Relaxed point defects in Ta3Ni4Co2 (I4/mmm)

Each is one defect in a periodic cell, named by the atoms that it adds and removes. Nearby atoms may have rearranged, and its site needn't be the most stable one. Unless it was free, the lattice is the bulk crystal's, which may come from another functional.

One Ta vacancy (Co18Ni36Ta26, net moment 3.4 μB), relaxed in r2SCAN:
80
Lattice="9.4088 0 0 -4.7044 -4.7044 11.8686 0 -18.8177 23.7371" pbc="T T T"
Ta 4.704 -1.57 3.952
Ni 0 -3.159 5.281
Ni 3.131 -3.131 5.285
Ni 6.277 -3.131 5.285
Ni 1.567 -4.704 6.606
Ni 4.704 -4.704 6.622
Ni 7.842 -4.704 6.606
Ni -1.48 -4.704 9.189
Ni 1.48 -4.704 9.189
Ni 4.704 -4.704 9.198
Co 0 -6.308 10.529
Co 3.087 -6.322 10.489
Co 6.322 -6.322 10.489
Ta 4.704 -4.704 11.787
Ta -1.565 -7.844 11.932
Ta 1.565 -7.844 11.932
Ta 4.704 -7.837 11.876
Co 3.152 -9.409 13.241
Co 6.257 -9.409 13.241
Co 0 -6.257 13.241
Co -3.173 -6.236 13.211
Co 3.173 -6.236 13.211
Co 0 -9.409 13.28
Ni 1.592 -11.001 14.558
Ni 4.704 -11.002 14.553
Ni 7.817 -11.001 14.558
Ni -1.592 -7.817 14.558
Ni 1.592 -7.817 14.558
Ni 4.704 -7.816 14.553
Ta 0 -9.409 15.833
Ta 3.134 -9.409 15.821
Ta 6.275 -9.409 15.821
Ta 3.142 -12.551 15.855
Ta 6.267 -12.551 15.855
Ni 4.704 -10.955 17.149
Ni -1.573 -10.982 17.153
Ni 1.573 -10.982 17.153
Ni 3.147 -12.555 18.444
Ni 6.262 -12.555 18.444
Ni 0 -12.546 18.475
Ta 1.638 -14.113 19.712
Ta 7.771 -14.113 19.712
Ta 4.704 -11.047 19.712
Ta -1.587 -10.995 19.798
Ta 1.587 -10.995 19.798
Ni 0 -15.593 21.058
Ni 3.197 -15.621 21.057
Ni 6.212 -15.621 21.057
Ni -3.197 -12.606 21.057
Ni 0 -12.633 21.058
Ni 3.197 -12.606 21.057
Co 1.618 -17.2 22.358
Co 4.704 -17.214 22.397
Co 7.791 -17.2 22.358
Co -1.604 -14.113 22.397
Co 1.604 -14.113 22.397
Co 4.704 -14.113 22.365
Ta 3.133 -18.818 23.745
Ta 6.276 -18.818 23.745
Ta 0 -15.685 23.745
Ta -3.139 -15.678 23.801
Ta 3.139 -15.678 23.801
Co -1.531 -17.287 25.08
Co 1.531 -17.287 25.08
Co 4.704 -17.265 25.109
Ni 0 -18.818 26.408
Ni 3.111 -18.818 26.421
Ni 6.298 -18.818 26.421
Ta -1.563 -20.38 27.723
Ta 1.563 -20.38 27.723
Ta 4.704 -17.247 27.689
Ni -3.159 -18.818 29.018
Ni 0 -18.818 28.995
Ni 3.159 -18.818 29.018
Ni -1.558 -20.376 30.312
Ni 1.558 -20.376 30.312
Ni 4.704 -20.385 30.343
Ta 0 -21.884 31.581
Ta -3.118 -21.936 31.667
Ta 3.118 -21.936 31.667

One Co vacancy (Co17Ni36Ta27, net moment 4.5 μB), relaxed in r2SCAN:
80
Lattice="9.4088 0 0 -4.7044 -4.7044 11.8686 0 -18.8177 23.7371" pbc="T T T"
Ta 1.567 -1.567 3.931
Ta 7.842 -1.567 3.931
Ni 0 -3.115 5.28
Ni 3.134 -3.134 5.293
Ni 6.275 -3.134 5.293
Ni 1.565 -4.704 6.603
Ni 4.704 -4.704 6.619
Ni 7.844 -4.704 6.603
Ta 0 -6.276 7.938
Ta 3.128 -6.281 7.945
Ta 6.281 -6.281 7.945
Ni -1.572 -4.704 9.196
Ni 1.572 -4.704 9.196
Ni 4.704 -4.704 9.203
Co 0 -6.261 10.518
Co 3.128 -6.281 10.506
Co 6.281 -6.281 10.506
Ta 1.547 -7.862 11.803
Ta 7.862 -7.862 11.803
Ta 4.704 -7.833 11.853
Ta -4.704 -4.704 11.867
Ta -1.576 -4.704 11.853
Ta 1.576 -4.704 11.853
Co 0 -9.409 13.164
Co 3.099 -9.409 13.218
Co 6.309 -9.409 13.218
Co -3.11 -6.299 13.222
Co 0 -6.309 13.218
Co 3.11 -6.299 13.222
Ni 1.557 -10.965 14.545
Ni 7.852 -10.965 14.545
Ni 4.704 -10.91 14.545
Ni -1.557 -7.852 14.545
Ni 1.557 -7.852 14.545
Ni 4.704 -7.908 14.545
Ta 0 -9.409 15.84
Ta 0 -12.54 15.899
Ta -3.131 -9.409 15.899
Ta 3.131 -9.409 15.899
Ni 4.704 -10.998 17.149
Ni -1.571 -10.98 17.162
Ni 1.571 -10.98 17.162
Ni 0 -12.548 18.472
Ni 3.134 -12.543 18.47
Ni 6.275 -12.543 18.47
Ta -1.571 -14.113 19.807
Ta 1.571 -14.113 19.807
Ta 4.704 -14.113 19.756
Ni 0 -15.685 21.064
Ni 3.194 -15.624 21.081
Ni 6.215 -15.624 21.081
Ni -3.194 -12.603 21.081
Ni 3.194 -12.603 21.081
Ni 0 -12.541 21.064
Co 4.704 -17.261 22.387
Co 1.577 -17.241 22.374
Co 7.832 -17.241 22.374
Co -1.556 -14.113 22.387
Co 1.556 -14.113 22.387
Ta 0 -15.689 23.721
Ta 3.157 -15.66 23.672
Ta 6.252 -15.66 23.672
Co -1.594 -17.223 25.091
Co 1.594 -17.223 25.091
Co 4.704 -17.213 25.086
Ni 0 -18.818 26.389
Ni 3.204 -18.818 26.413
Ni 6.205 -18.818 26.413
Ta -1.567 -17.25 27.668
Ta 1.567 -17.25 27.668
Ta 4.704 -20.391 27.767
Ni -3.115 -18.818 29.017
Ni 0 -18.818 29.009
Ni 3.115 -18.818 29.017
Ni -1.57 -20.388 30.338
Ni 1.57 -20.388 30.338
Ni 4.704 -20.383 30.34
Ta 0 -21.951 31.675
Ta -3.128 -21.946 31.682
Ta 3.128 -21.946 31.682

One Ni vacancy (Co18Ni35Ta27, net moment 3.5 μB), relaxed in r2SCAN:
80
Lattice="9.4088 0 0 -4.7044 -4.7044 11.8686 0 -18.8177 23.7371" pbc="T T T"
Ta 4.704 -1.576 3.945
Ni 0 -3.157 5.268
Ni 3.103 -3.103 5.262
Ni 6.306 -3.103 5.262
Ni 1.599 -4.704 6.593
Ni 4.704 -4.704 6.596
Ni 7.81 -4.704 6.593
Ta 0 -3.131 7.838
Ta 3.137 -6.272 7.933
Ta 6.272 -6.272 7.933
Ni -1.492 -4.704 9.195
Ni 1.492 -4.704 9.195
Ni 4.704 -4.704 9.21
Co 0 -6.317 10.523
Co 3.133 -6.276 10.508
Co 6.276 -6.276 10.508
Ta -1.575 -7.834 11.924
Ta 1.575 -7.834 11.924
Ta 4.704 -7.829 11.895
Co 3.149 -9.409 13.235
Co 6.26 -9.409 13.235
Co -3.156 -6.253 13.245
Co 0 -6.26 13.235
Co 3.156 -6.253 13.245
Co 0 -9.409 13.262
Ni 4.704 -10.991 14.547
Ni 4.704 -7.826 14.547
Ni 1.567 -10.976 14.556
Ni 7.842 -10.976 14.556
Ni -1.567 -7.842 14.556
Ni 1.567 -7.842 14.556
Ta -3.129 -9.409 15.814
Ta 0 -9.409 15.842
Ta 3.129 -9.409 15.814
Ni -1.601 -11.01 17.13
Ni 1.601 -11.01 17.13
Ni 4.704 -10.957 17.136
Ni 3.144 -12.552 18.443
Ni 6.265 -12.552 18.443
Ni 0 -12.515 18.461
Ta 1.573 -14.113 19.707
Ta 7.836 -14.113 19.707
Ta 4.704 -10.982 19.707
Ta 4.704 -14.113 19.789
Ni 3.14 -15.678 21.063
Ni 6.269 -15.678 21.063
Ni 0 -15.605 21.064
Ni 0 -12.621 21.064
Ni -3.14 -12.549 21.063
Ni 3.14 -12.549 21.063
Co 1.572 -17.246 22.376
Co 4.704 -17.205 22.391
Co 7.837 -17.246 22.376
Co -1.613 -14.113 22.391
Co 1.613 -14.113 22.391
Co 4.704 -14.113 22.412
Ta 0 -18.818 23.744
Ta 3.124 -18.818 23.763
Ta 6.284 -18.818 23.763
Ta -3.129 -15.688 23.793
Ta 0 -15.693 23.763
Ta 3.129 -15.688 23.793
Co -1.548 -17.269 25.114
Co 1.548 -17.269 25.114
Co 4.704 -17.262 25.103
Ni 3.122 -18.818 26.416
Ni 6.287 -18.818 26.416
Ta -1.546 -20.364 27.647
Ta 1.546 -20.364 27.647
Ta -1.546 -17.271 27.647
Ta 1.546 -17.271 27.647
Ta -4.704 -17.242 27.683
Ni -3.157 -18.818 29.005
Ni 0 -18.818 28.953
Ni 3.157 -18.818 29.005
Ni -1.561 -20.378 30.312
Ni 1.561 -20.378 30.312
Ni 4.704 -20.416 30.33
Ta -3.137 -21.955 31.67
Ta 3.137 -21.955 31.67
